Relaxed crystal structures

W2Fe21B6 (Fm-3m), relaxed in r2SCAN:
{"group": "Fm-3m", "cell": {"a": 10.655}, "sites": [["W", "8c", 0.25, 0.25, 0.25], ["Fe", "4a", 0, 0, 0], ["Fe", "32f", 0.3825, 0.3825, 0.3825], ["Fe", "48h", 0, 0.1721, 0.1721], ["B", "24e", 0.2763, 0, 0]]}

W4MnB4 (Immm), relaxed in r2SCAN:
{"group": "Immm", "cell": {"a": 3.149, "b": 19.653, "c": 3.085}, "sites": [["Mn", "2a", 0, 0, 0], ["W", "4g", 0, 0.42, 0], ["W", "4h", 0, 0.295, 0.5], ["B", "4g", 0, 0.1158, 0], ["B", "4h", 0, 0.1681, 0.5]]}

WMnB4 (R-3m), relaxed in r2SCAN:
{"group": "R-3m", "cell": {"a": 2.996, "c": 39.243}, "sites": [["Mn", "6c", 0, 0, 0.0383], ["W", "6c", 0, 0, 0.1184], ["B", "6c", 0, 0, 0.1746], ["B", "6c", 0, 0, 0.3332], ["B", "6c", 0, 0, 0.4104], ["B", "6c", 0, 0, 0.2555]]}

W3Mn2B4 (Imm2), relaxed in r2SCAN:
{"group": "Imm2", "cell": {"a": 3.123, "b": 3.059, "c": 19.478}, "sites": [["Mn", "2a", 0, 0, 0], ["Mn", "2a", 0, 0, 0.5796], ["B", "2a", 0, 0, 0.1096], ["B", "2b", 0, 0.5, 0.1611], ["W", "2b", 0, 0.5, 0.6998], ["W", "2b", 0, 0.5, 0.2901], ["B", "2b", 0, 0.5, 0.8285], ["B", "2a", 0, 0, 0.8808], ["W", "2a", 0, 0, 0.4175]]}

WMn2B2 (Amm2), relaxed in r2SCAN:
{"group": "Amm2", "cell": {"a": 3.089, "b": 3.01, "c": 10.912}, "sites": [["Mn", "2a", 0, 0, 0], ["Mn", "2b", 0.5, 0, 0.6417], ["B", "2a", 0, 0, 0.196], ["B", "2a", 0, 0, 0.7871], ["W", "2b", 0.5, 0, 0.3601]]}

WMn4B2 (Cmmm), relaxed in r2SCAN:
{"group": "Cmmm", "cell": {"a": 2.983, "b": 16.422, "c": 3.047}, "sites": [["W", "2a", 0, 0, 0], ["Mn", "4j", 0, 0.4138, 0.5], ["Mn", "4i", 0, 0.1832, 0], ["B", "4j", 0, 0.281, 0.5]]}

W5Mn2B6 (Amm2), relaxed in r2SCAN:
{"group": "Amm2", "cell": {"a": 3.135, "b": 3.065, "c": 27.944}, "sites": [["Mn", "2a", 0, 0, 0], ["Mn", "2b", 0.5, 0, 0.5552], ["B", "2a", 0, 0, 0.0761], ["B", "2a", 0, 0, 0.612], ["W", "2b", 0.5, 0, 0.1389], ["W", "2a", 0, 0, 0.7021], ["B", "2b", 0.5, 0, 0.2281], ["B", "2b", 0.5, 0, 0.765], ["W", "2a", 0, 0, 0.2906], ["W", "2b", 0.5, 0, 0.8548], ["B", "2a", 0, 0, 0.3809], ["B", "2a", 0, 0, 0.9175], ["W", "2b", 0.5, 0, 0.4434]]}

WMn2B4 (Imm2), relaxed in r2SCAN:
{"group": "Imm2", "cell": {"a": 3.119, "b": 3.017, "c": 13.207}, "sites": [["Mn", "2a", 0, 0, 0], ["Mn", "2b", 0, 0.5, 0.1807], ["W", "2b", 0, 0.5, 0.8116], ["B", "2a", 0, 0, 0.5657], ["B", "2a", 0, 0, 0.4368], ["B", "2b", 0, 0.5, 0.6365], ["B", "2b", 0, 0.5, 0.3619]]}

WMnB (Cmcm), relaxed in r2SCAN:
{"group": "Cmcm", "cell": {"a": 3.134, "b": 14.323, "c": 3.068}, "sites": [["W", "4c", 0, 0.4145, 0.25], ["Mn", "4c", 0, 0.2044, 0.25], ["B", "4c", 0, 0.0364, 0.25]]}

WMn2B2 (Cmmm), relaxed in r2SCAN:
{"group": "Cmmm", "cell": {"a": 7.942, "b": 7.869, "c": 3.131}, "sites": [["W", "4h", 0.1797, 0, 0.5], ["Mn", "4e", 0.25, 0.25, 0], ["Mn", "4j", 0, 0.3229, 0.5], ["B", "4i", 0, 0.1219, 0], ["B", "4g", 0.3897, 0, 0]]}
